Relaxed structures from a DFT study of interstitial N at the coincidence interface of tetragonal WSi2(110) with Si-terminated 3C-SiC(111)

They can include metastable forms and reference structures, such as a clean host or a free molecule. Learned potentials proposed many of the starting structures, and made any amorphous part.

A slab (C36NSi84W24, net moment 1.9 μB), relaxed in r2SCAN with the first 30 atoms held:
145
Lattice="9.0288 0 0 4.4595 7.8506 0 0 0 34.72" pbc="T T F"
Si 7.448 2.585 14.011
Si 13.433 7.814 14.011
Si 4.469 2.589 14.061
Si 10.497 2.604 14.068
Si 5.922 5.197 14.061
Si 11.966 5.221 14.061
Si 8.931 5.202 14.188
Si 7.412 7.81 14.188
Si 10.431 7.822 14.177
C 8.975 1.719 14.557
C 4.418 4.321 14.622
C 2.96 1.752 14.811
C 5.986 1.759 14.758
C 7.391 4.272 14.752
C 10.493 4.323 14.811
C 5.844 6.931 14.752
C 8.92 6.942 14.765
C 11.994 6.95 14.758
Si 8.912 1.682 16.43
Si 4.374 4.296 16.503
Si 4.36 1.635 16.777
W 6.633 2.964 16.818
Si 11.082 5.598 16.777
W 4.332 6.918 16.818
Si 2.108 0.339 16.876
Si 6.671 0.378 16.922
W 2.113 2.98 16.853
Si 8.843 4.28 16.876
Si 6.616 5.601 16.881
W 8.863 6.908 16.993
N 7.446 6.084 5.438
Si 4.492 2.574 6.402
Si 10.45 2.577 6.421
Si 11.964 5.248 6.408
Si 6.148 5.328 6.52
Si 8.752 5.333 6.522
Si 7.438 7.592 6.522
Si 7.474 2.609 6.582
Si 10.433 7.82 6.571
Si 13.466 7.822 6.585
C 2.961 1.641 6.936
C 4.511 4.376 6.919
C 10.396 4.379 6.935
C 5.963 1.722 7.135
C 11.95 6.947 7.144
C 8.983 1.723 7.153
C 7.455 4.295 7.287
C 5.896 6.975 7.287
C 8.984 6.979 7.29
Si 2.96 1.688 8.941
Si 4.467 4.35 8.918
Si 10.437 4.354 8.943
Si 5.955 1.719 9.037
Si 8.981 1.721 9.048
Si 11.943 6.943 9.041
Si 7.455 4.329 9.117
Si 5.925 6.957 9.117
Si 8.949 6.958 9.12
C 2.944 3.464 9.517
C 7.466 0.841 9.655
C 1.469 0.862 9.677
C 4.453 0.855 9.691
C 5.925 3.464 9.656
C 8.982 3.466 9.676
C 4.417 6.055 9.659
C 7.443 6.082 9.743
C 10.45 6.063 9.693
Si 7.463 0.839 11.543
Si 2.946 3.464 11.488
Si 5.934 3.462 11.538
Si 4.42 6.064 11.539
Si 4.452 0.839 11.592
Si 1.465 0.855 11.564
Si 8.975 3.466 11.564
Si 7.443 6.082 11.623
Si 10.435 6.071 11.593
C 7.451 2.59 12.133
C 13.439 7.814 12.134
C 4.437 2.583 12.171
C 10.494 2.603 12.171
C 5.93 5.201 12.185
C 11.945 5.196 12.172
C 10.434 7.823 12.236
C 8.944 5.185 12.262
C 7.405 7.83 12.262
Si 10.027 2.332 19.027
Si 3.221 3.625 19.024
W 3.253 1.014 19.135
W 7.768 1.017 19.143
Si 5.502 2.344 19.058
Si 7.74 3.605 19.08
W 5.478 4.939 19.119
W 9.995 4.944 19.135
Si 7.726 6.247 19.144
Si 12.261 6.242 19.058
Si 5.435 7.565 19.08
Si 9.983 7.561 19.142
Si 2.133 0.368 21.36
Si 6.657 0.371 21.359
Si 4.369 1.669 21.362
Si 8.888 1.67 21.369
W 2.11 2.979 21.376
W 6.621 2.98 21.38
Si 4.36 4.289 21.355
Si 8.879 4.29 21.36
Si 6.588 5.586 21.36
Si 11.115 5.591 21.362
W 4.338 6.902 21.38
W 8.852 6.904 21.399
W 3.251 1.018 23.637
W 7.767 1.018 23.638
Si 5.502 2.328 23.639
Si 10.019 2.329 23.639
Si 3.228 3.631 23.636
Si 7.744 3.632 23.638
W 5.479 4.941 23.638
W 9.996 4.942 23.637
Si 7.729 6.251 23.646
Si 12.246 6.252 23.639
Si 5.459 7.557 23.638
Si 9.976 7.559 23.646
Si 2.134 0.367 25.93
Si 6.65 0.368 25.933
Si 4.367 1.667 25.93
Si 8.883 1.667 25.93
W 2.109 2.98 25.886
W 6.623 2.98 25.886
Si 4.363 4.292 25.93
Si 8.878 4.293 25.93
Si 6.596 5.591 25.931
Si 11.111 5.592 25.93
W 4.338 6.905 25.886
W 8.852 6.905 25.886
W 3.251 1.018 28.064
W 7.766 1.018 28.064
W 5.48 4.942 28.064
W 9.995 4.942 28.064
Si 5.536 2.348 28.22
Si 10.05 2.347 28.22
Si 3.195 3.613 28.22
Si 7.71 3.612 28.221
Si 7.765 6.272 28.22
Si 12.28 6.272 28.22
Si 5.425 7.538 28.221
Si 9.939 7.538 28.221

A slab (C36NSi84W24, net moment 8.7 μB), relaxed in r2SCAN with the first 30 atoms held:
145
Lattice="9.0288 0 0 4.4595 7.8506 0 0 0 34.72" pbc="T T F"
Si 7.448 2.585 14.011
Si 13.433 7.814 14.011
Si 4.469 2.589 14.061
Si 10.497 2.604 14.068
Si 5.922 5.197 14.061
Si 11.966 5.221 14.061
Si 8.931 5.202 14.188
Si 7.412 7.81 14.188
Si 10.431 7.822 14.177
C 8.975 1.719 14.557
C 4.418 4.321 14.622
C 2.96 1.752 14.811
C 5.986 1.759 14.758
C 7.391 4.272 14.752
C 10.493 4.323 14.811
C 5.844 6.931 14.752
C 8.92 6.942 14.765
C 11.994 6.95 14.758
Si 8.912 1.682 16.43
Si 4.374 4.296 16.503
Si 4.36 1.635 16.777
W 6.633 2.964 16.818
Si 11.082 5.598 16.777
W 4.332 6.918 16.818
Si 2.108 0.339 16.876
Si 6.671 0.378 16.922
W 2.113 2.98 16.853
Si 8.843 4.28 16.876
Si 6.616 5.601 16.881
W 8.863 6.908 16.993
Si 4.46 2.591 6.5
Si 7.47 2.596 6.519
Si 10.482 2.596 6.517
Si 5.953 5.215 6.506
Si 8.958 5.214 6.513
Si 11.963 5.213 6.5
Si 7.436 7.828 6.513
Si 10.44 7.827 6.509
Si 13.454 7.827 6.519
C 2.962 1.72 7.138
C 5.965 1.719 7.133
C 8.979 1.721 7.138
C 4.445 4.337 7.112
C 7.456 4.34 7.141
C 10.465 4.34 7.138
C 5.935 6.954 7.141
C 8.941 6.954 7.144
C 11.948 6.952 7.133
Si 2.961 1.717 9.036
Si 5.96 1.715 9.031
Si 8.976 1.719 9.037
Si 4.443 4.336 9.01
Si 7.455 4.34 9.039
Si 10.463 4.341 9.036
Si 11.943 6.949 9.031
Si 5.934 6.952 9.039
Si 8.938 6.952 9.043
C 5.944 3.463 9.648
C 4.426 6.072 9.648
C 1.459 0.846 9.666
C 4.463 0.838 9.685
C 7.467 0.841 9.654
C 2.947 3.465 9.653
C 8.964 3.465 9.666
C 7.441 6.081 9.689
C 10.44 6.081 9.685
Si 7.463 0.839 11.543
Si 2.946 3.465 11.542
Si 5.946 3.46 11.534
Si 4.424 6.075 11.534
Si 1.458 0.847 11.559
Si 4.459 0.829 11.589
Si 8.964 3.464 11.559
Si 7.442 6.081 11.593
Si 10.431 6.082 11.589
C 7.451 2.586 12.139
C 13.436 7.815 12.139
C 4.448 2.577 12.179
C 10.484 2.597 12.177
C 5.932 5.203 12.176
C 11.945 5.209 12.178
C 10.436 7.824 12.243
C 8.94 5.188 12.251
C 7.405 7.826 12.251
Si 10.026 2.329 19.027
Si 3.221 3.623 19.024
W 3.252 1.012 19.135
W 7.768 1.015 19.144
Si 5.501 2.341 19.058
Si 7.739 3.603 19.079
W 5.478 4.937 19.119
W 9.995 4.941 19.135
Si 7.726 6.245 19.143
Si 12.261 6.24 19.058
Si 5.435 7.562 19.079
Si 9.983 7.559 19.142
Si 2.132 0.363 21.359
Si 6.657 0.366 21.359
Si 4.367 1.665 21.362
Si 8.887 1.665 21.369
W 2.109 2.975 21.377
W 6.621 2.976 21.381
Si 4.361 4.286 21.355
Si 8.879 4.286 21.36
Si 6.588 5.582 21.36
Si 11.115 5.588 21.362
W 4.338 6.898 21.38
W 8.853 6.9 21.399
W 3.25 1.009 23.639
W 7.767 1.008 23.642
Si 5.503 2.321 23.633
Si 10.017 2.323 23.637
Si 3.227 3.626 23.63
Si 7.745 3.626 23.636
W 5.479 4.938 23.639
W 9.995 4.94 23.64
Si 7.731 6.247 23.643
Si 12.248 6.247 23.642
Si 5.456 7.55 23.636
Si 9.974 7.553 23.649
Si 2.123 0.357 25.926
Si 6.644 0.369 25.929
Si 4.358 1.671 25.919
Si 8.887 1.659 25.933
W 2.1 2.977 25.876
W 6.631 2.97 25.876
Si 4.372 4.275 25.919
Si 8.873 4.288 25.932
Si 6.607 5.588 25.927
Si 11.117 5.578 25.926
W 4.335 6.89 25.905
W 8.855 6.907 25.905
W 3.19 1.042 28.058
W 7.735 0.982 28.074
W 5.54 4.903 28.059
W 10.025 4.964 28.073
Si 5.523 2.356 28.211
Si 9.997 2.37 28.187
Si 3.208 3.589 28.211
Si 7.763 3.576 28.188
Si 12.445 6.096 28.206
Si 9.774 7.7 28.206
Si 7.739 6.277 28.273
Si 5.451 7.52 28.273
N 11.109 6.898 28.976

A slab (C36NSi84W24, net moment 3.7 μB), relaxed in r2SCAN with the first 30 atoms held:
145
Lattice="9.0288 0 0 4.4595 7.8506 0 0 0 34.72" pbc="T T F"
Si 7.448 2.585 14.011
Si 13.433 7.814 14.011
Si 4.469 2.589 14.061
Si 10.497 2.604 14.068
Si 5.922 5.197 14.061
Si 11.966 5.221 14.061
Si 8.931 5.202 14.188
Si 7.412 7.81 14.188
Si 10.431 7.822 14.177
C 8.975 1.719 14.557
C 4.418 4.321 14.622
C 2.96 1.752 14.811
C 5.986 1.759 14.758
C 7.391 4.272 14.752
C 10.493 4.323 14.811
C 5.844 6.931 14.752
C 8.92 6.942 14.765
C 11.994 6.95 14.758
Si 8.912 1.682 16.43
Si 4.374 4.296 16.503
Si 4.36 1.635 16.777
W 6.633 2.964 16.818
Si 11.082 5.598 16.777
W 4.332 6.918 16.818
Si 2.108 0.339 16.876
Si 6.671 0.378 16.922
W 2.113 2.98 16.853
Si 8.843 4.28 16.876
Si 6.616 5.601 16.881
W 8.863 6.908 16.993
N 4.436 6.091 5.43
Si 1.487 2.573 6.419
Si 7.441 2.576 6.429
Si 8.957 5.246 6.426
Si 3.135 5.327 6.51
Si 5.742 5.331 6.513
Si 4.425 7.59 6.523
Si 4.456 2.597 6.56
Si 7.425 7.821 6.574
Si 10.451 7.817 6.566
C 8.98 1.64 6.938
C 7.386 4.377 6.937
C 10.53 4.374 6.936
C 5.968 1.718 7.136
C 8.94 6.947 7.149
C 2.957 1.717 7.152
C 4.442 4.285 7.258
C 5.974 6.975 7.287
C 11.906 6.971 7.277
Si 8.976 1.688 8.942
Si 7.428 4.353 8.946
Si 10.487 4.352 8.942
Si 2.955 1.718 9.044
Si 5.965 1.716 9.037
Si 8.938 6.944 9.049
Si 4.442 4.322 9.085
Si 5.943 6.956 9.116
Si 11.933 6.952 9.106
C 8.962 3.463 9.528
C 4.463 0.836 9.684
C 1.448 0.86 9.675
C 7.477 0.855 9.661
C 2.927 3.464 9.662
C 5.963 3.462 9.655
C 4.425 6.07 9.7
C 7.45 6.063 9.695
C 10.431 6.062 9.692
Si 7.47 0.848 11.545
Si 2.935 3.466 11.545
Si 5.957 3.462 11.537
Si 8.964 3.464 11.505
Si 4.46 0.829 11.588
Si 1.45 0.856 11.562
Si 4.424 6.074 11.564
Si 7.447 6.071 11.595
Si 10.426 6.072 11.591
C 7.462 2.592 12.132
C 13.436 7.818 12.148
C 4.448 2.58 12.172
C 10.473 2.603 12.17
C 5.936 5.201 12.184
C 8.94 5.176 12.242
C 11.941 5.207 12.188
C 7.402 7.824 12.244
C 10.439 7.823 12.236
Si 10.027 2.331 19.027
Si 3.221 3.625 19.024
W 3.253 1.013 19.135
W 7.768 1.016 19.143
Si 5.502 2.343 19.058
Si 7.74 3.605 19.08
W 5.478 4.938 19.119
W 9.995 4.943 19.135
Si 7.726 6.247 19.143
Si 12.262 6.241 19.058
Si 5.436 7.564 19.079
Si 9.983 7.561 19.142
Si 2.133 0.366 21.36
Si 6.658 0.37 21.359
Si 4.369 1.668 21.362
Si 8.889 1.669 21.368
W 2.11 2.978 21.376
W 6.622 2.979 21.38
Si 4.361 4.288 21.355
Si 8.879 4.288 21.36
Si 6.588 5.585 21.36
Si 11.115 5.59 21.362
W 4.339 6.901 21.38
W 8.853 6.903 21.399
W 3.252 1.016 23.637
W 7.768 1.016 23.638
Si 5.503 2.326 23.639
Si 10.02 2.327 23.639
Si 3.229 3.629 23.636
Si 7.744 3.63 23.638
W 5.479 4.939 23.637
W 9.996 4.94 23.637
Si 7.729 6.249 23.645
Si 12.247 6.25 23.639
Si 5.46 7.555 23.638
Si 9.977 7.557 23.646
Si 2.135 0.365 25.93
Si 6.651 0.366 25.932
Si 4.368 1.665 25.93
Si 8.884 1.665 25.93
W 2.11 2.978 25.886
W 6.624 2.978 25.886
Si 4.364 4.29 25.93
Si 8.879 4.29 25.93
Si 6.597 5.589 25.931
Si 11.113 5.59 25.93
W 4.339 6.903 25.886
W 8.853 6.903 25.886
W 3.252 1.015 28.063
W 7.767 1.015 28.064
W 5.481 4.94 28.064
W 9.996 4.94 28.063
Si 5.537 2.345 28.22
Si 10.051 2.345 28.22
Si 3.196 3.61 28.22
Si 7.711 3.61 28.22
Si 7.766 6.27 28.22
Si 12.281 6.27 28.22
Si 5.426 7.536 28.22
Si 9.94 7.536 28.221

A slab (C36NSi84W24, net moment 8.7 μB), relaxed in r2SCAN with the first 30 atoms held:
145
Lattice="9.0288 0 0 4.4595 7.8506 0 0 0 34.72" pbc="T T F"
Si 7.448 2.585 14.011
Si 13.433 7.814 14.011
Si 4.469 2.589 14.061
Si 10.497 2.604 14.068
Si 5.922 5.197 14.061
Si 11.966 5.221 14.061
Si 8.931 5.202 14.188
Si 7.412 7.81 14.188
Si 10.431 7.822 14.177
C 8.975 1.719 14.557
C 4.418 4.321 14.622
C 2.96 1.752 14.811
C 5.986 1.759 14.758
C 7.391 4.272 14.752
C 10.493 4.323 14.811
C 5.844 6.931 14.752
C 8.92 6.942 14.765
C 11.994 6.95 14.758
Si 8.912 1.682 16.43
Si 4.374 4.296 16.503
Si 4.36 1.635 16.777
W 6.633 2.964 16.818
Si 11.082 5.598 16.777
W 4.332 6.918 16.818
Si 2.108 0.339 16.876
Si 6.671 0.378 16.922
W 2.113 2.98 16.853
Si 8.843 4.28 16.876
Si 6.616 5.601 16.881
W 8.863 6.908 16.993
Si 4.46 2.591 6.5
Si 7.47 2.596 6.519
Si 10.482 2.596 6.517
Si 5.953 5.215 6.506
Si 8.958 5.214 6.513
Si 11.963 5.213 6.5
Si 7.436 7.828 6.513
Si 10.44 7.827 6.509
Si 13.454 7.827 6.519
C 2.962 1.72 7.138
C 5.965 1.719 7.133
C 8.979 1.721 7.138
C 4.445 4.337 7.112
C 7.456 4.34 7.141
C 10.465 4.34 7.138
C 5.935 6.954 7.141
C 8.941 6.954 7.144
C 11.948 6.952 7.133
Si 2.961 1.717 9.036
Si 5.96 1.715 9.031
Si 8.976 1.719 9.037
Si 4.443 4.336 9.01
Si 7.455 4.34 9.039
Si 10.463 4.341 9.036
Si 11.943 6.949 9.031
Si 5.934 6.952 9.039
Si 8.938 6.952 9.043
C 5.944 3.463 9.648
C 4.426 6.072 9.648
C 1.459 0.846 9.666
C 4.463 0.838 9.685
C 7.467 0.841 9.654
C 2.947 3.465 9.653
C 8.964 3.465 9.666
C 7.441 6.081 9.689
C 10.44 6.08 9.685
Si 7.463 0.839 11.543
Si 2.946 3.465 11.542
Si 5.946 3.46 11.534
Si 4.424 6.075 11.534
Si 1.458 0.847 11.559
Si 4.459 0.829 11.589
Si 8.964 3.464 11.559
Si 7.442 6.081 11.593
Si 10.431 6.082 11.589
C 7.451 2.586 12.139
C 13.436 7.815 12.139
C 4.448 2.577 12.179
C 10.484 2.597 12.177
C 5.932 5.203 12.176
C 11.945 5.209 12.179
C 10.436 7.824 12.243
C 8.94 5.188 12.251
C 7.405 7.826 12.251
Si 10.028 2.332 19.028
Si 3.222 3.626 19.024
W 3.255 1.014 19.134
W 7.77 1.017 19.144
Si 5.503 2.343 19.058
Si 7.741 3.605 19.08
W 5.478 4.939 19.119
W 9.996 4.944 19.135
Si 7.727 6.247 19.144
Si 12.263 6.242 19.058
Si 5.436 7.565 19.08
Si 9.984 7.561 19.142
Si 2.136 0.368 21.359
Si 6.66 0.372 21.359
Si 4.371 1.669 21.362
Si 8.891 1.671 21.368
W 2.112 2.979 21.375
W 6.624 2.981 21.38
Si 4.362 4.289 21.355
Si 8.881 4.289 21.359
Si 6.589 5.586 21.36
Si 11.116 5.591 21.362
W 4.341 6.902 21.381
W 8.855 6.904 21.4
W 3.255 1.021 23.639
W 7.771 1.023 23.641
Si 5.508 2.329 23.637
Si 10.025 2.329 23.642
Si 3.229 3.63 23.634
Si 7.745 3.632 23.641
W 5.481 4.939 23.639
W 9.999 4.938 23.64
Si 7.733 6.25 23.64
Si 12.248 6.252 23.637
Si 5.462 7.558 23.632
Si 9.981 7.559 23.643
Si 2.147 0.357 25.92
Si 6.649 0.371 25.934
Si 4.382 1.671 25.925
Si 8.892 1.66 25.926
W 2.11 2.972 25.905
W 6.63 2.989 25.904
Si 4.356 4.29 25.925
Si 8.877 4.301 25.927
Si 6.59 5.603 25.921
Si 11.12 5.59 25.932
W 4.333 6.909 25.876
W 8.865 6.902 25.876
W 3.315 0.986 28.058
W 7.801 1.047 28.073
W 9.968 4.915 28.073
W 5.424 4.975 28.058
Si 10.22 2.178 28.205
Si 7.547 3.78 28.206
Si 7.757 6.289 28.211
Si 12.231 6.303 28.187
Si 5.442 7.522 28.212
Si 9.997 7.509 28.188
Si 5.514 2.359 28.273
Si 3.226 3.602 28.273
N 8.885 2.981 28.975

A slab (C36NSi84W24, net moment 1.8 μB), relaxed in r2SCAN with the first 30 atoms held:
145
Lattice="9.0288 0 0 4.4595 7.8506 0 0 0 34.72" pbc="T T F"
Si 7.448 2.585 14.011
Si 13.433 7.814 14.011
Si 4.469 2.589 14.061
Si 10.497 2.604 14.068
Si 5.922 5.197 14.061
Si 11.966 5.221 14.061
Si 8.931 5.202 14.188
Si 7.412 7.81 14.188
Si 10.431 7.822 14.177
C 8.975 1.719 14.557
C 4.418 4.321 14.622
C 2.96 1.752 14.811
C 5.986 1.759 14.758
C 7.391 4.272 14.752
C 10.493 4.323 14.811
C 5.844 6.931 14.752
C 8.92 6.942 14.765
C 11.994 6.95 14.758
Si 8.912 1.682 16.43
Si 4.374 4.296 16.503
Si 4.36 1.635 16.777
W 6.633 2.964 16.818
Si 11.082 5.598 16.777
W 4.332 6.918 16.818
Si 2.108 0.339 16.876
Si 6.671 0.378 16.922
W 2.113 2.98 16.853
Si 8.843 4.28 16.876
Si 6.616 5.601 16.881
W 8.863 6.908 16.993
N 4.451 4.341 5.276
Si 10.464 2.586 6.447
Si 8.959 5.227 6.449
Si 7.449 7.823 6.449
Si 10.43 7.821 6.44
Si 7.483 2.589 6.457
Si 13.454 7.842 6.457
Si 4.457 2.858 6.551
Si 3.164 5.078 6.551
Si 5.723 5.081 6.55
C 2.989 1.763 7.024
C 5.933 1.762 7.02
C 7.406 4.346 7.024
C 10.517 4.343 7.024
C 5.915 6.907 7.024
C 11.97 6.903 7.02
C 8.975 1.719 7.113
C 8.942 6.955 7.116
C 4.446 4.338 7.608
Si 2.968 1.736 8.989
Si 5.951 1.733 8.985
Si 8.974 1.718 8.998
Si 7.436 4.338 8.992
Si 10.482 4.337 8.989
Si 5.922 6.937 8.992
Si 11.953 6.933 8.985
Si 8.938 6.952 9.008
Si 4.444 4.337 9.321
C 1.464 0.843 9.608
C 4.461 0.844 9.645
C 7.459 0.837 9.597
C 8.963 3.471 9.608
C 7.436 6.078 9.648
C 10.444 6.077 9.645
C 2.904 3.44 9.73
C 5.988 3.438 9.724
C 4.425 6.123 9.724
Si 1.46 0.846 11.533
Si 7.461 0.837 11.517
Si 8.964 3.466 11.533
Si 4.459 0.832 11.567
Si 2.921 3.45 11.582
Si 5.973 3.445 11.574
Si 4.424 6.106 11.574
Si 7.439 6.08 11.57
Si 10.433 6.08 11.567
C 7.47 2.575 12.146
C 13.436 7.838 12.146
C 4.448 2.573 12.184
C 10.466 2.586 12.184
C 5.935 5.205 12.181
C 8.94 5.188 12.23
C 11.942 5.211 12.184
C 7.405 7.825 12.23
C 10.435 7.824 12.223
Si 10.028 2.331 19.027
Si 3.222 3.624 19.024
W 3.255 1.013 19.135
W 7.77 1.016 19.142
Si 5.503 2.342 19.058
Si 7.741 3.605 19.08
W 5.479 4.938 19.119
W 9.996 4.942 19.135
Si 7.727 6.246 19.143
Si 12.263 6.241 19.059
Si 5.437 7.563 19.079
Si 9.985 7.56 19.142
Si 2.135 0.366 21.36
Si 6.66 0.369 21.359
Si 4.371 1.667 21.362
Si 8.891 1.668 21.368
W 2.112 2.977 21.376
W 6.624 2.978 21.38
Si 4.363 4.287 21.356
Si 8.882 4.288 21.36
Si 6.591 5.584 21.361
Si 11.117 5.589 21.362
W 4.341 6.9 21.38
W 8.855 6.902 21.399
W 3.255 1.014 23.637
W 7.771 1.015 23.638
Si 5.506 2.324 23.639
Si 10.023 2.325 23.639
Si 3.232 3.628 23.636
Si 7.748 3.629 23.638
W 5.482 4.938 23.638
W 9.999 4.938 23.637
Si 7.732 6.247 23.645
Si 12.25 6.249 23.639
Si 5.463 7.554 23.638
Si 9.98 7.556 23.646
Si 2.139 0.363 25.93
Si 6.655 0.363 25.932
Si 4.372 1.663 25.93
Si 8.887 1.663 25.93
W 2.113 2.975 25.886
W 6.628 2.975 25.886
Si 4.368 4.288 25.93
Si 8.883 4.288 25.93
Si 6.6 5.587 25.931
Si 11.116 5.588 25.93
W 4.343 6.901 25.886
W 8.857 6.9 25.886
W 3.256 1.012 28.063
W 7.771 1.012 28.064
W 5.486 4.937 28.064
W 10 4.937 28.063
Si 5.541 2.342 28.22
Si 10.056 2.342 28.22
Si 3.201 3.607 28.22
Si 7.715 3.607 28.22
Si 7.771 6.267 28.22
Si 12.286 6.267 28.22
Si 5.431 7.532 28.22
Si 9.945 7.532 28.22

A slab (C36NSi84W24, net moment 8.7 μB), relaxed in r2SCAN with the first 30 atoms held:
145
Lattice="9.0288 0 0 4.4595 7.8506 0 0 0 34.72" pbc="T T F"
Si 7.448 2.585 14.011
Si 13.433 7.814 14.011
Si 4.469 2.589 14.061
Si 10.497 2.604 14.068
Si 5.922 5.197 14.061
Si 11.966 5.221 14.061
Si 8.931 5.202 14.188
Si 7.412 7.81 14.188
Si 10.431 7.822 14.177
C 8.975 1.719 14.557
C 4.418 4.321 14.622
C 2.96 1.752 14.811
C 5.986 1.759 14.758
C 7.391 4.272 14.752
C 10.493 4.323 14.811
C 5.844 6.931 14.752
C 8.92 6.942 14.765
C 11.994 6.95 14.758
Si 8.912 1.682 16.43
Si 4.374 4.296 16.503
Si 4.36 1.635 16.777
W 6.633 2.964 16.818
Si 11.082 5.598 16.777
W 4.332 6.918 16.818
Si 2.108 0.339 16.876
Si 6.671 0.378 16.922
W 2.113 2.98 16.853
Si 8.843 4.28 16.876
Si 6.616 5.601 16.881
W 8.863 6.908 16.993
Si 4.46 2.591 6.5
Si 7.47 2.596 6.518
Si 10.482 2.596 6.517
Si 5.953 5.215 6.507
Si 8.958 5.214 6.513
Si 11.963 5.213 6.5
Si 7.436 7.828 6.513
Si 10.44 7.827 6.509
Si 13.454 7.827 6.519
C 2.962 1.72 7.138
C 5.965 1.719 7.133
C 8.979 1.721 7.138
C 4.445 4.337 7.112
C 7.456 4.34 7.141
C 10.465 4.34 7.138
C 5.935 6.954 7.141
C 8.941 6.954 7.144
C 11.948 6.952 7.133
Si 2.961 1.717 9.036
Si 5.96 1.715 9.031
Si 8.976 1.719 9.037
Si 4.443 4.336 9.01
Si 7.455 4.34 9.039
Si 10.463 4.34 9.036
Si 11.943 6.949 9.031
Si 5.934 6.952 9.039
Si 8.938 6.952 9.043
C 5.944 3.463 9.648
C 4.426 6.072 9.648
C 1.459 0.846 9.666
C 4.463 0.838 9.685
C 7.467 0.841 9.654
C 2.947 3.465 9.653
C 8.964 3.465 9.666
C 7.441 6.081 9.689
C 10.44 6.08 9.685
Si 7.463 0.839 11.543
Si 2.946 3.465 11.542
Si 5.946 3.46 11.534
Si 4.424 6.075 11.534
Si 1.458 0.847 11.559
Si 4.459 0.829 11.589
Si 8.964 3.464 11.559
Si 7.442 6.081 11.593
Si 10.431 6.082 11.589
C 7.451 2.586 12.139
C 13.436 7.815 12.139
C 4.448 2.577 12.179
C 10.484 2.597 12.177
C 5.932 5.203 12.176
C 11.945 5.209 12.179
C 10.436 7.824 12.243
C 8.94 5.188 12.251
C 7.405 7.826 12.251
Si 10.027 2.332 19.027
Si 3.221 3.626 19.023
W 3.253 1.014 19.135
W 7.768 1.017 19.143
Si 5.502 2.344 19.059
Si 7.74 3.606 19.08
W 5.478 4.939 19.116
W 9.995 4.944 19.135
Si 7.726 6.248 19.143
Si 12.262 6.243 19.059
Si 5.435 7.565 19.08
Si 9.984 7.562 19.142
Si 2.132 0.368 21.36
Si 6.659 0.373 21.36
Si 4.368 1.669 21.361
Si 8.887 1.67 21.369
W 2.109 2.98 21.375
W 6.621 2.982 21.381
Si 4.361 4.291 21.352
Si 8.88 4.291 21.358
Si 6.587 5.587 21.358
Si 11.116 5.592 21.363
W 4.339 6.902 21.379
W 8.854 6.906 21.398
W 3.247 1.017 23.637
W 7.768 1.019 23.638
Si 5.5 2.327 23.637
Si 10.017 2.331 23.639
Si 3.23 3.633 23.627
Si 7.747 3.635 23.637
W 5.48 4.941 23.633
W 9.999 4.946 23.637
Si 7.728 6.251 23.637
Si 12.253 6.258 23.647
Si 5.453 7.555 23.646
Si 9.977 7.562 23.646
Si 2.119 0.371 25.926
Si 6.641 0.37 25.933
Si 4.361 1.671 25.933
Si 8.887 1.677 25.931
W 2.108 2.989 25.876
W 6.623 2.982 25.876
Si 4.357 4.296 25.914
Si 8.881 4.301 25.933
Si 6.598 5.6 25.915
Si 11.118 5.609 25.926
W 4.333 6.917 25.919
W 8.847 6.911 25.877
W 5.54 4.842 28.031
W 3.193 1.007 28.065
W 7.771 1.011 28.108
W 10.036 4.989 28.066
Si 5.551 2.304 28.221
Si 10.045 2.424 28.191
Si 3.231 3.569 28.218
Si 7.742 3.58 28.22
Si 7.788 6.222 28.217
Si 9.877 7.582 28.191
Si 12.36 6.09 28.373
Si 5.546 7.381 28.373
N 13.006 7.527 29.33
